Relaxed structures: amorphous Ca55Mg45

A learned potential made each cell by melting and quenching, and DFT then relaxed it at 0 K.

A cell of the glass, with its volume free (Ca55Mg45), relaxed in r2SCAN:
100
Lattice="14.9781 0 0 0 14.9781 0 0 0 14.9781" pbc="T T T"
Mg 0.219 10.442 0.076
Ca 12.171 2.207 0.169
Mg 9.686 14.828 0.553
Ca 1.137 1.852 0.654
Ca 7.221 12.188 0.823
Ca 8.627 3.173 0.853
Mg 14.781 7.334 0.893
Mg 4.272 14.245 0.946
Mg 2.043 5.273 1.169
Ca 13.464 13.774 1.249
Ca 4.762 2.967 1.299
Ca 11.461 6.076 1.275
Ca 9.21 8.938 1.262
Mg 5.908 9.006 2.04
Mg 14.227 4.411 2.056
Ca 2.434 8.634 2.637
Ca 12.926 9.662 2.579
Ca 7.722 5.945 2.815
Mg 0.894 11.71 2.821
Ca 6.826 0.186 2.928
Mg 1.855 14.685 3.175
Mg 4.255 5.864 3.255
Ca 10.011 12.753 3.32
Ca 4.468 11.852 3.393
Ca 13.925 1.723 3.829
Ca 10.167 1.307 3.877
Mg 8.043 10.231 4.058
Ca 2.265 3.23 4.239
Mg 10.095 7.802 4.338
Ca 0.099 6.561 4.364
Ca 11.437 4.571 4.734
Ca 13.303 13.29 5.14
Ca 6.133 3.47 5.164
Ca 6.009 7.905 5.214
Mg 11.175 10.419 5.328
Mg 1.952 12.664 5.508
Ca 4.332 0.127 5.725
Ca 14.546 10.207 6.052
Mg 7.739 0.116 6.273
Mg 3.233 6.001 6.3
Ca 3.07 9.618 6.393
Ca 6.375 11.786 6.571
Ca 12.318 7.43 6.92
Ca 0.814 0.461 7.004
Mg 8.995 2.795 6.967
Ca 8.625 6.072 7.032
Mg 8.915 9.397 7.015
Ca 12.076 1.432 7.175
Ca 14.761 4.127 7.232
Ca 9.958 12.925 7.335
Mg 3.221 2.898 7.67
Mg 0.682 7.508 7.688
Mg 5.492 4.894 8.187
Mg 6.241 1.829 8.317
Mg 11.733 10.483 8.282
Mg 1.471 12.049 8.4
Mg 11.168 4.427 8.655
Ca 5.718 8.112 8.795
Mg 6.856 13.75 9.191
Mg 4.492 11.409 9.367
Ca 3.627 14.741 9.44
Ca 9.496 0.751 9.663
Mg 2.46 9.158 9.676
Ca 2.495 5.73 9.753
Ca 13.48 13.647 9.767
Ca 10.439 7.896 9.94
Ca 14.255 9.76 10.124
Ca 7.959 10.659 10.153
Ca 7.994 4.169 10.306
Ca 13.765 6.043 10.31
Ca 1.063 2.392 10.589
Mg 4.503 3.083 10.606
Ca 12.442 2.349 11.115
Mg 11.284 11.333 11.229
Mg 6.575 0.984 11.378
Mg 5.114 5.972 11.573
Mg 7.569 7.479 11.571
Mg 4.659 9.191 11.803
Ca 1.84 12.025 11.78
Ca 5.392 12.724 12.41
Ca 8.778 13.447 12.429
Ca 10.664 5.244 12.636
Mg 14.78 0.17 12.94
Mg 9.316 1.854 12.875
Ca 1.682 7.825 12.937
Mg 9.585 9.185 12.903
Mg 11.78 14.486 12.858
Mg 13.772 12.112 12.972
Ca 3.484 0.847 13.077
Mg 2.998 4.261 13.15
Mg 6.341 3.633 13.284
Ca 12.799 8.566 13.426
Ca 14.588 4.648 13.616
Mg 6.777 9.523 13.85
Mg 8.076 6.341 14.337
Mg 6.737 0.58 14.426
Ca 10.978 11.651 14.684
Ca 4.841 6.729 14.851
Ca 3.671 10.695 14.9
Mg 1.553 13.371 14.969

A cell of the glass, with its volume free (Ca55Mg45), relaxed in r2SCAN:
100
Lattice="14.9502 0 0 0 14.9502 0 0 0 14.9502" pbc="T T T"
Ca 0.082 9.7 0.032
Ca 8.266 5.69 0.212
Ca 11.32 0.157 0.323
Ca 11.778 4.082 0.301
Ca 7.956 1.639 0.466
Mg 3.595 9.367 0.481
Mg 14.431 6.156 0.749
Mg 8.507 12.601 0.88
Ca 14.727 13.417 1.054
Mg 6.709 9.103 1.17
Ca 14.686 2.215 1.453
Mg 5.201 11.765 1.644
Mg 4.86 6.471 1.705
Mg 9.752 9.285 1.692
Ca 3.405 0.188 2.113
Ca 2.234 4.38 2.316
Mg 2.16 11.371 2.319
Mg 10.833 6.428 2.526
Mg 13.03 8.516 2.572
Ca 11.694 11.844 2.847
Mg 6.539 14.34 2.883
Ca 1.485 7.841 3.011
Mg 9.448 14.5 3.17
Ca 5.876 3.04 3.273
Ca 9.84 3.224 3.372
Mg 4.638 9.069 3.445
Mg 13.422 5.132 3.564
Ca 7.71 6.989 3.727
Ca 12.472 0.596 3.89
Ca 7.792 11.211 3.91
Ca 0.942 14.491 4.535
Ca 14.82 10.757 4.703
Mg 14.849 2.773 4.774
Mg 2.908 2.477 4.998
Ca 10.671 8.909 5.081
Ca 3.833 11.869 5.071
Mg 4.803 0.067 5.301
Ca 4.426 5.892 5.29
Mg 1.084 5.446 5.594
Mg 10.69 5.503 5.621
Mg 13.79 7.569 5.672
Ca 7.938 0.914 5.851
Mg 7.691 4.427 5.945
Mg 2.311 8.599 6.217
Ca 10.795 13.218 6.218
Ca 6.037 9.057 6.526
Mg 10.893 2.153 6.587
Mg 7.03 12.73 6.755
Mg 14.102 13.101 6.892
Mg 13.659 1.006 6.984
Mg 8.493 7.064 7.31
Ca 13.327 4.351 7.397
Mg 12.791 10.275 7.442
Ca 5.149 2.71 7.487
Mg 1.275 2.631 7.56
Ca 2.577 14.496 7.649
Mg 2.73 5.151 8.184
Ca 9.211 10.506 8.258
Ca 11.487 7.335 8.423
Ca 0.901 11.053 8.712
Ca 4.542 11.426 8.661
Mg 5.748 14.631 8.669
Ca 9.18 3.882 8.909
Mg 3.533 8.181 8.941
Ca 0.242 7.285 8.989
Ca 5.964 5.837 9.109
Ca 9.314 14.685 9.299
Mg 12.442 12.62 9.376
Mg 12.088 2.029 9.649
Ca 14.919 0.197 9.871
Mg 0.275 3.839 10.293
Ca 3.196 2.284 10.495
Ca 6.48 9.218 10.451
Mg 6.981 12.596 10.982
Ca 12.799 9.538 11.107
Mg 10.081 11.787 11.129
Ca 3.52 13.452 11.277
Ca 6.53 1.305 11.431
Ca 2.984 5.798 11.42
Ca 9.18 6.949 11.373
Ca 12.488 5.176 11.453
Mg 11.747 14.337 11.763
Ca 2.458 9.552 11.948
Mg 6.916 4.525 12.051
Ca 14.799 12.606 12.337
Ca 9.886 2.492 12.354
Mg 14.935 7.085 12.643
Ca 13.636 1.825 12.785
Mg 8.901 13.985 12.998
Mg 5.28 10.928 13.295
Ca 5.561 7.408 13.393
Ca 8.46 10.128 13.479
Mg 0.893 4.179 13.636
Ca 2.038 0.781 13.67
Ca 11.614 11.639 14.171
Ca 11.682 7.76 14.321
Ca 5.693 14.098 14.273
Ca 4.577 3.593 14.364
Mg 2.71 12.284 14.447
Mg 2.373 6.731 14.673

A cell of the glass, with its volume free (Ca55Mg45), relaxed in r2SCAN:
100
Lattice="14.9934 0 0 0 14.9934 0 0 0 14.9934" pbc="T T T"
Mg 6.603 3.207 0.047
Mg 13.985 14.398 0.019
Mg 6.494 8.577 0.128
Ca 1.22 6.501 0.44
Ca 9.742 9.253 0.436
Ca 9.999 3.37 0.534
Mg 7.925 6.03 0.502
Mg 6.787 11.529 0.498
Ca 12.983 11.239 0.594
Mg 12.99 7.845 0.848
Ca 3.752 13.075 0.768
Mg 11.151 0.205 1.017
Mg 1.573 0.755 1.149
Mg 12.999 4.719 1.437
Mg 9.808 12.4 1.661
Ca 4.692 5.739 1.776
Mg 0.64 12.966 2.123
Mg 7.995 1.33 2.173
Mg 13.723 1.532 2.356
Ca 4.636 1.617 2.459
Ca 0.831 9.669 2.565
Ca 1.225 3.789 2.818
Ca 10.31 6.431 2.851
Ca 4.747 9.877 2.879
Mg 7.593 4.262 3.057
Mg 8.138 10.113 3.19
Ca 6.586 13.365 3.436
Mg 7.025 7.313 3.474
Ca 10.856 2.602 3.756
Ca 11.869 9.843 3.846
Ca 12.72 13.696 3.825
Mg 9.562 14.487 3.854
Mg 3.216 12.755 4.028
Ca 13.797 6.479 4.196
Ca 1.366 0.361 4.474
Ca 2.812 7.097 4.697
Mg 0.316 11.965 5.158
Ca 7.523 1.931 5.4
Ca 3.901 3.625 5.609
Mg 9.241 8.157 5.554
Ca 13.857 2.606 5.663
Mg 4.567 0.205 5.804
Mg 2.848 10.349 5.865
Ca 9.159 11.652 6.02
Mg 0.12 8.896 6.168
Mg 5.311 12.272 6.318
Ca 6.024 9.126 6.39
Ca 10.79 5.046 6.559
Ca 6.985 5.544 6.709
Mg 12.737 11.504 6.685
Ca 10.721 0.23 6.862
Mg 2.427 13.266 7.05
Mg 7.377 14.26 7.245
Ca 0.493 5.374 7.451
Ca 12.054 8.392 7.471
Ca 14.18 14.139 7.928
Ca 2.017 1.56 8.104
Mg 5.672 1.952 8.271
Mg 0.72 10.96 8.291
Ca 2.905 8.047 8.38
Mg 3.907 11.2 8.85
Mg 4.778 14.125 8.93
Ca 8.936 2.842 9.032
Mg 6.946 11.624 9.04
Ca 8.686 8.577 9.051
Ca 12.926 2.914 9.212
Ca 10.718 11.785 9.403
Ca 4.188 4.776 9.468
Ca 14.59 8.085 10.028
Mg 11.427 14.972 10.02
Mg 7.325 5.736 10.233
Mg 1.918 13.348 10.216
Ca 10.851 5.898 10.505
Ca 8.061 14.438 10.509
Mg 14.011 11.642 10.774
Ca 5.46 8.887 10.929
Mg 3.544 1.141 10.988
Ca 1.111 3.755 11.045
Mg 2.093 10.187 11.116
Ca 14.399 0.188 11.49
Ca 6.372 2.545 11.711
Mg 2.272 6.959 11.897
Ca 4.759 12.747 12.092
Ca 11.718 9.193 12.222
Ca 10.918 2.121 12.404
Ca 8.239 11.047 12.414
Mg 8.444 7.651 12.582
Mg 8.632 4.611 12.777
Ca 13.691 5.796 12.903
Ca 11.42 13.232 12.996
Ca 5.385 5.956 13.104
Mg 2.083 0.118 13.32
Mg 0.008 8.958 13.374
Ca 0.858 12.148 13.548
Mg 4.955 0.672 14.056
Ca 3.016 3.324 14.134
Mg 10.772 6.277 14.232
Ca 14.27 2.565 14.295
Ca 3.42 9.401 14.259
Ca 8.065 14.639 14.405

A cell of the glass, with its volume free (Ca55Mg45), relaxed in r2SCAN:
100
Lattice="14.9534 0 0 0 14.9534 0 0 0 14.9534" pbc="T T T"
Mg 5.252 3.777 0.155
Ca 7.341 13.602 0.206
Mg 1.965 3.129 0.318
Mg 0.085 5.68 0.286
Mg 12.985 14.599 0.325
Ca 5.998 7.276 0.436
Mg 8.184 10.258 0.371
Ca 2.207 12.146 0.633
Mg 13.385 2.769 0.738
Ca 4.008 0.48 0.759
Mg 10.831 12.244 1.149
Mg 11.175 9.219 1.321
Ca 10.213 0.585 1.683
Mg 0.645 0.7 1.674
Mg 7.061 1.703 1.69
Mg 2.93 5.75 1.704
Mg 2.998 8.775 1.663
Ca 11.962 5.816 2.059
Ca 14.361 9.036 2.19
Ca 5.44 10.992 2.207
Ca 7.985 4.807 2.488
Ca 14.221 12.752 2.855
Ca 8.607 8.53 3.299
Ca 0.551 3.785 3.414
Ca 4.436 3.236 3.51
Ca 8.586 12.424 3.591
Mg 11.619 10.922 3.702
Mg 2.249 14.106 3.695
Ca 5.54 14.447 4.131
Ca 11.855 2.725 4.232
Ca 4.905 7.368 4.198
Ca 2.437 10.82 4.299
Mg 14.536 0.719 4.514
Ca 1.146 7.194 4.687
Ca 11.532 13.97 5.032
Ca 8.483 1.653 5.126
Mg 9.981 5.471 5.104
Ca 11.825 8.167 5.118
Mg 2.458 1.409 5.601
Mg 13.134 5.356 5.681
Ca 6.18 10.613 6.047
Ca 14.175 10.607 6.241
Mg 9.85 10.706 6.238
Ca 6.909 4.733 6.254
Mg 8.488 7.827 6.578
Mg 5.312 1.719 6.88
Ca 2.968 4.743 6.869
Ca 3.538 13.303 7.007
Ca 14.744 2.934 7.147
Mg 2.518 9.265 7.153
Ca 0.07 14.146 7.369
Mg 10.241 3.752 7.545
Ca 8.26 13.489 7.569
Mg 11.878 12.417 7.912
Mg 11.126 6.553 7.968
Ca 5.213 7.578 7.998
Ca 11.723 0.888 8.245
Ca 14.548 7.126 8.152
Mg 11.502 9.43 8.526
Mg 7.92 2.132 8.643
Mg 2.7 1.653 8.67
Mg 1.12 11.262 8.994
Ca 8.215 9.672 9.362
Ca 8.158 5.922 9.459
Ca 4.465 11.014 9.84
Ca 5.158 4.04 9.934
Ca 5.546 14.835 9.866
Ca 12.79 4.196 10.001
Mg 1.464 4.388 10.046
Mg 0.02 1.462 10.288
Mg 2.158 13.987 10.26
Ca 2.339 7.984 10.359
Mg 10.508 11.882 10.414
Ca 9.38 0.048 10.817
Ca 13.508 13.314 10.81
Ca 13.764 9.587 10.964
Mg 9.595 3.455 11.088
Mg 5.511 7.496 11.319
Ca 10.883 6.98 11.464
Mg 14.649 6.369 11.887
Ca 7.486 12.073 12.005
Ca 3.183 1.931 12.145
Mg 1.64 11.57 12.095
Ca 12.254 1.574 12.576
Mg 7.854 8.512 12.652
Mg 0.176 3.437 12.8
Mg 7.271 5.323 12.817
Mg 4.235 13.489 12.803
Ca 6.894 1.714 12.929
Ca 3.187 5.599 13.109
Ca 10.6 10.18 13.117
Mg 10.646 13.536 13.43
Ca 0.747 14.845 13.42
Ca 4.712 10.085 13.496
Mg 12.498 4.906 13.552
Ca 1.227 8.702 13.868
Mg 12.894 7.862 14.13
Ca 13.656 11.493 14.253
Ca 9.69 3.518 14.529
Mg 9.568 7.042 14.795

A cell of the glass, with its volume free (Ca55Mg45), relaxed in r2SCAN:
100
Lattice="14.9845 0 0 0 14.9845 0 0 0 14.9845" pbc="T T T"
Ca 4.842 10.4 0.262
Mg 9.208 14.702 0.373
Ca 2.736 2.766 0.585
Ca 9.161 10.709 0.57
Mg 14.89 5.052 1.044
Mg 12.568 9.979 0.996
Mg 5.703 4.716 1.089
Mg 6.89 7.633 1.26
Ca 2.716 7.048 1.486
Mg 14.486 2.161 1.772
Ca 8.44 2.765 1.765
Ca 10.301 7.304 1.754
Ca 6.596 13.305 1.838
Ca 3.106 13.887 2.03
Mg 14.958 14.269 2.241
Ca 0.836 10.42 2.419
Ca 11.891 4.079 2.639
Mg 11.174 0.5 2.662
Mg 5.32 1.565 2.694
Mg 9.637 12.718 3.174
Ca 13.639 7.481 3.384
Mg 1.947 1.493 3.745
Mg 11.203 9.837 3.673
Mg 5.17 7.497 3.791
Ca 12.846 12.572 3.832
Ca 4.024 4.315 3.92
Mg 8.08 0.292 3.978
Ca 7.948 9.559 4.038
Ca 4.32 10.822 4.031
Ca 8.053 5.667 4.277
Ca 0.416 4.545 4.436
Ca 13.576 1.26 5.032
Mg 10.039 2.445 4.963
Mg 6.791 2.732 5.309
Ca 1.325 13.47 5.481
Mg 10.592 14.398 5.627
Ca 4.858 14.913 5.565
Ca 2.369 7.798 5.674
Mg 12.047 4.658 5.814
Ca 14.328 10.118 6.005
Ca 7.469 12.542 6.025
Mg 10.667 11.285 6.311
Ca 10.732 7.778 6.418
Mg 5.749 8.776 6.554
Ca 2.618 2.543 7.02
Mg 14.123 6.874 6.962
Mg 8.342 0.744 7.103
Ca 5.266 5.345 7.117
Mg 12.98 13.299 7.191
Mg 14.343 3.614 7.418
Ca 3.822 11.266 7.645
Ca 9.095 4.141 7.697
Mg 7.782 7.142 8.125
Ca 11.66 1.674 8.344
Mg 5.957 2.055 8.333
Mg 0.457 12.17 8.421
Ca 0.045 0.503 8.778
Mg 12.223 5.374 8.794
Ca 1.63 5.57 8.864
Ca 7.958 10.312 8.937
Ca 10.067 13.42 8.956
Ca 12.453 10.12 9.137
Mg 6.74 13.821 9.218
Ca 3.603 14.574 9.253
Ca 1.219 9.158 9.477
Mg 8.592 1.388 10.124
Mg 4.191 3.838 10.062
Ca 4.795 7.561 10.143
Mg 14.386 3.633 10.41
Ca 10.105 7.352 10.523
Mg 12.997 13.258 10.623
Ca 7.27 4.657 10.759
Ca 4.878 11.291 11.186
Mg 5.768 1.296 11.42
Ca 1.26 12.75 11.421
Ca 11.042 3.706 11.511
Mg 13.315 1.115 11.637
Ca 2.088 1.986 11.637
Ca 13.759 6.799 11.558
Ca 10.323 11.305 12.04
Mg 10.597 14.932 12.145
Ca 7.497 13.55 12.687
Ca 2.096 5.495 12.755
Ca 7.501 8.839 12.761
Ca 13.785 10.442 12.795
Mg 8.344 2.109 13.138
Ca 2.228 9.128 13.097
Mg 5.134 3.705 13.192
Mg 14.402 3.497 13.476
Ca 3.901 14.101 13.505
Mg 11.148 8.362 13.619
Mg 5.052 6.817 13.797
Ca 0.232 0.177 14.088
Ca 8.639 5.453 14.114
Mg 12.195 5.518 14.447
Ca 11.635 2.034 14.654
Mg 1.282 12.061 14.692
Mg 6.069 1.19 14.811
Mg 14.435 7.78 14.879
Ca 12.217 13.237 14.977

A cell of the glass, with its volume free (Ca55Mg45), relaxed in r2SCAN:
100
Lattice="14.979 0 0 0 14.979 0 0 0 14.979" pbc="T T T"
Ca 1.864 5.8 0.012
Ca 5.927 11.696 0.382
Ca 14.195 3.099 0.549
Ca 10.452 4.636 0.524
Mg 5.178 0.108 0.715
Ca 4.628 3.797 0.93
Ca 12.366 9.827 0.967
Ca 11.27 13.273 1.196
Ca 7.855 2.197 1.459
Ca 14.589 14.581 1.544
Mg 7.25 5.659 2.098
Mg 9 11.003 2.101
Mg 7.921 13.953 2.216
Mg 3.253 13.005 2.503
Ca 2.589 1.492 2.635
Mg 3.406 9.908 2.658
Ca 0.296 7.678 2.786
Ca 6.636 8.758 2.792
Ca 11.258 1.404 2.96
Ca 10.166 7.676 3.04
Mg 1.209 4.466 3.054
Ca 0.172 11.375 3.309
Ca 3.97 6.56 3.504
Ca 12.75 5.098 3.555
Mg 6.149 11.735 3.792
Mg 11.573 11.216 3.924
Mg 9.316 4.319 3.98
Ca 5.501 14.88 4.284
Ca 5.809 3.556 4.582
Mg 8.543 1.459 4.814
Mg 13.069 13.819 4.767
Mg 1.38 14.181 4.773
Ca 14.529 1.977 4.857
Ca 9.099 13.122 5.05
Mg 7.352 6.618 5.303
Mg 3.424 11.797 5.273
Ca 13.041 8.775 5.499
Mg 5.317 9.296 5.84
Ca 8.836 9.643 5.979
Ca 2.326 4.057 6.143
Mg 10.403 6.266 6.187
Ca 2.028 8.406 6.277
Ca 11.257 2.913 6.486
Mg 6.226 12.284 6.805
Mg 8.066 4.031 6.984
Mg 10.944 14.787 6.954
Ca 13.868 5.631 7.152
Ca 0.586 11.986 7.167
Ca 3.536 14.723 7.319
Ca 12.034 11.716 7.371
Ca 7.518 0.517 7.764
Mg 5.064 2.856 7.836
Ca 4.99 6.23 7.786
Ca 14.093 0.199 8.104
Mg 3.611 11.053 8.323
Mg 8.228 6.697 8.625
Ca 11.052 8.368 8.822
Ca 6.575 9.745 9.046
Mg 10.724 4.789 9.082
Mg 1.482 5.936 9.219
Ca 14.815 9.078 9.203
Ca 1.852 2.452 9.402
Mg 13.423 3.29 9.472
Ca 9.274 12.498 9.498
Mg 5.626 13.072 9.736
Mg 3.284 8.332 9.781
Ca 10.802 1.201 10.165
Ca 7.426 3.69 10.273
Mg 4.804 1.143 10.416
Mg 13.513 12.641 10.354
Mg 13.197 6.378 10.599
Ca 2.12 13.655 10.563
Mg 7.633 0.176 11.054
Mg 6.558 7.407 11.401
Mg 8.951 9.481 11.364
Ca 4.001 5.062 11.594
Mg 0.702 10.902 11.843
Ca 9.982 6.317 11.884
Ca 0.323 4.339 12.047
Ca 4.107 10.624 11.957
Mg 1.168 7.707 12.061
Ca 12.333 9.812 12.06
Mg 7.257 11.813 12.104
Ca 14.133 0.619 12.24
Mg 12.083 3.706 12.418
Mg 11.295 13.564 12.451
Mg 5.118 14.003 12.706
Mg 9.202 2.612 12.934
Mg 6.126 1.963 13.189
Ca 2.751 1.715 13.418
Ca 7.106 5.1 13.819
Mg 9.76 11.356 13.881
Mg 13.837 12.392 13.869
Ca 8.407 14.434 14.052
Ca 13.3 6.703 14.198
Ca 2.256 13.121 14.332
Mg 11.464 1.219 14.434
Ca 4.738 7.905 14.61
Ca 8.584 8.441 14.582
Ca 1.19 9.704 14.846
